Computed properties of Cd2SnSiAs4 (Ama2)

This crystal was modelled from Cd2SnSiAs4 (I-4; itself a constructed crystal) by rearranging the Cd and Sn atoms into a pattern of space group Ama2.

VASP relaxed the cell in r2SCAN, with PBE PAW potentials (Si, As, Cd, Sn_d), a 450 eV cutoff, Gaussian smearing of 0.02 eV. A copy was also relaxed with PBEsol (VASP) and the machine-learned potential PET-OMAD-S.

Computing times, on virtual CPUs of a shared Intel Xeon server
Method | k-points | One run
r2SCAN (VASP) | 4×4×3 | not given
r2SCAN (GPAW) | 4×4×3 | 6.2 min on 8 CPUs
PBEsol (VASP) | 4×4×3 | not given
SCAN (VASP) | 4×4×3 | not given
r2SCAN0 (VASP) | 2×2×2 | not given
HSE06 (VASP) | 2×2×2 | not given
PET-OMAD-S | n/a | under 1 s on 1 CPU
One run is the wall time to compute the 16-atom cell from scratch, at fixed geometry with those k-points, plus any analysis of its bands, orbitals and charges, which differs between methods.

A review of the runs doubts the band gap from r2SCAN0 (VASP), as the run may have ended in a false, metastable or unconverged electronic or spin state.

The crystal is orthorhombic (Ama2). Its primitive cell in fractional coordinates:
a, b, c = 7.194, 7.194, 8.515 Å; α, β, γ = 90°, 90°, 72.44°
Si 0.0135 0.4854 0.75
Si 0.4854 0.0135 0.25
As 0.109 0.6248 0.9782
As 0.6248 0.109 0.4782
As 0.106 0.1533 0.75
As 0.618 0.6541 0.25
As 0.109 0.6248 0.5218
As 0.6248 0.109 0.0218
As 0.6541 0.618 0.75
As 0.1533 0.106 0.25
Cd 0.0084 0.0084 0
Cd 0.4846 0.0176 0.75
Cd 0.0176 0.4846 0.25
Cd 0.0084 0.0084 0.5
Sn 0.4916 0.4916 0.5
Sn 0.4916 0.4916 0

Property | Method and value
Formation energy (eV/atom) | r2SCAN gives −0.160, PBEsol gives −0.053, PET-OMAD-S gives −0.061
Volume per atom (Å³) | r2SCAN gives 26.26, PBEsol gives 25.94, PET-OMAD-S gives 25.94
Bulk modulus (GPa) | PET-OMAD-S gives 57

It has no band gap in r2SCAN.

At 0 K, PET-OMAD-S finds no imaginary vibration at the zone centre. In r2SCAN another ordering, of space group C2, lies 39 meV/atom lower.